Relaxed structures from a DFT study of Ag substituting for Si at the (110) twin boundary in MnP-type NiSi

They can include metastable forms and reference structures, such as a clean host or a free molecule. Learned potentials proposed many of the starting structures, and made any amorphous part.

A bicrystal and its third vector (AgNi72Si71), relaxed in r2SCAN:
144
Lattice="5.5689 6.1081 -0.0005 -5.5689 6.1081 -0.0021 0.0036 -0.0055 25.0687" pbc="T T T"
Ni -0.308 5.523 0.007
Ni -0.309 11.632 0.005
Si -0.962 3.304 0.41
Si -0.96 9.413 0.409
Si -1.759 7.002 0.968
Si 3.809 7.002 0.973
Ni 0.387 1.613 1.333
Ni -2.456 4.826 1.303
Ni 3.113 4.823 1.302
Ni 0.387 7.72 1.334
Si -4.616 5.464 1.929
Si 0.955 5.465 1.93
Si 1.89 3.076 2.235
Si 1.891 9.184 2.236
Ni -0.347 3.759 2.726
Ni -0.343 9.863 2.727
Ni -3.111 6.896 2.858
Ni 2.459 6.897 2.864
Si -0.903 1.533 3.272
Si -0.906 7.639 3.268
Si -1.851 5.163 3.633
Si 3.725 5.164 3.625
Ni -2.439 2.94 4.192
Ni -5.222 5.923 4.159
Ni 0.345 5.923 4.158
Ni -2.439 9.048 4.191
Si 0.943 3.659 4.639
Si 0.945 9.774 4.647
Si -3.714 7.344 5.086
Si 1.86 7.344 5.091
Ni -0.339 1.96 5.532
Ni -0.339 8.077 5.52
Ni -3.123 5.087 5.575
Ni 2.45 5.087 5.556
Si -0.934 5.812 6.065
Si 4.647 5.801 6.071
Si -1.857 3.365 6.453
Si -1.853 9.482 6.46
Ni 0.329 4.082 6.922
Ni 0.343 10.194 6.948
Ni -2.446 7.216 6.991
Ni 3.133 7.204 7.005
Si 0.934 7.95 7.439
Si 0.926 1.845 7.461
Si 1.801 5.511 7.811
Si -3.734 5.518 7.872
Ni -0.351 6.248 8.317
Ni 5.234 6.248 8.34
Ni 2.445 3.254 8.366
Ni 2.458 9.37 8.357
Si -0.903 4.019 8.9
Si -0.914 10.146 8.919
Si -1.867 7.664 9.243
Si 3.706 7.662 9.282
Ni 3.078 5.452 9.615
Ni 0.32 8.398 9.648
Ni 0.353 2.3 9.707
Ni -2.418 5.44 9.755
Si -4.694 6.083 10.326
Si 0.922 6.111 10.283
Si 1.926 3.745 10.628
Si 1.899 9.851 10.572
Ni 2.308 7.717 11.135
Ni -0.289 4.324 11.232
Ni -3.129 7.517 11.162
Ni -0.164 10.321 11.267
Si -1.04 2.126 11.59
Si -1.004 8.233 11.576
Si -1.805 5.828 12.096
Ag 3.685 5.836 12.102
Ni -2.446 3.642 12.549
Ni 0.335 6.656 12.541
Ni 0.44 0.663 12.566
Ni 3.043 3.434 12.602
Si 0.935 2.81 12.966
Si 0.98 8.89 12.951
Si -3.795 5.214 13.494
Si 1.754 5.158 13.497
Ni -0.395 4.49 13.89
Ni -3.073 7.381 13.883
Ni 2.428 7.426 13.938
Ni -0.337 10.567 13.91
Si 4.646 6.738 14.422
Si -0.917 6.747 14.465
Si -1.885 3.03 14.799
Si -1.862 9.13 14.801
Ni 0.341 2.339 15.283
Ni 0.352 8.453 15.307
Ni -2.439 5.327 15.401
Ni 3.122 5.316 15.361
Si 0.908 4.574 15.815
Si 0.929 10.689 15.814
Si 1.868 7.041 16.192
Si -3.707 7.052 16.179
Ni 2.444 3.172 16.737
Ni -0.331 6.298 16.711
Ni 5.233 6.294 16.691
Ni 2.445 9.279 16.751
Si -0.937 2.437 17.198
Si -0.942 8.548 17.204
Si -1.847 4.877 17.626
Si 3.718 4.881 17.61
Ni 0.347 4.139 18.074
Ni -2.442 7.126 18.131
Ni 3.133 7.128 18.133
Ni 0.346 10.247 18.073
Si -4.64 6.408 18.603
Si 0.938 6.409 18.615
Si 1.863 2.739 19.001
Si 1.864 8.847 19.007
Ni -0.33 2.02 19.497
Ni -3.119 5.007 19.541
Ni 2.454 5.007 19.539
Ni -0.329 8.126 19.496
Si -0.921 4.277 19.984
Si -0.921 10.386 19.977
Si -1.835 6.704 20.423
Si 3.735 6.706 20.425
Ni -2.432 2.857 20.913
Ni -5.218 5.984 20.875
Ni 0.352 5.983 20.877
Ni -2.432 8.964 20.905
Si 0.941 2.098 21.437
Si 0.942 8.206 21.44
Si -3.683 4.577 21.798
Si 1.889 4.575 21.798
Ni -0.319 3.831 22.209
Ni -0.32 9.939 22.205
Ni -3.123 6.801 22.338
Ni 2.446 6.801 22.341
Si -0.888 6.119 22.83
Si 4.682 6.119 22.832
Si -1.823 2.399 23.141
Si -1.824 8.508 23.136
Ni -2.39 4.655 23.735
Ni 3.179 4.655 23.735
Ni 0.335 1.759 23.766
Ni 0.334 7.867 23.767
Si 1.033 3.937 24.097
Si 1.032 10.046 24.097
Si -3.74 6.347 24.656
Si 1.831 6.348 24.658
Ni -3.085 8.565 25.058
Ni 2.482 8.566 25.062
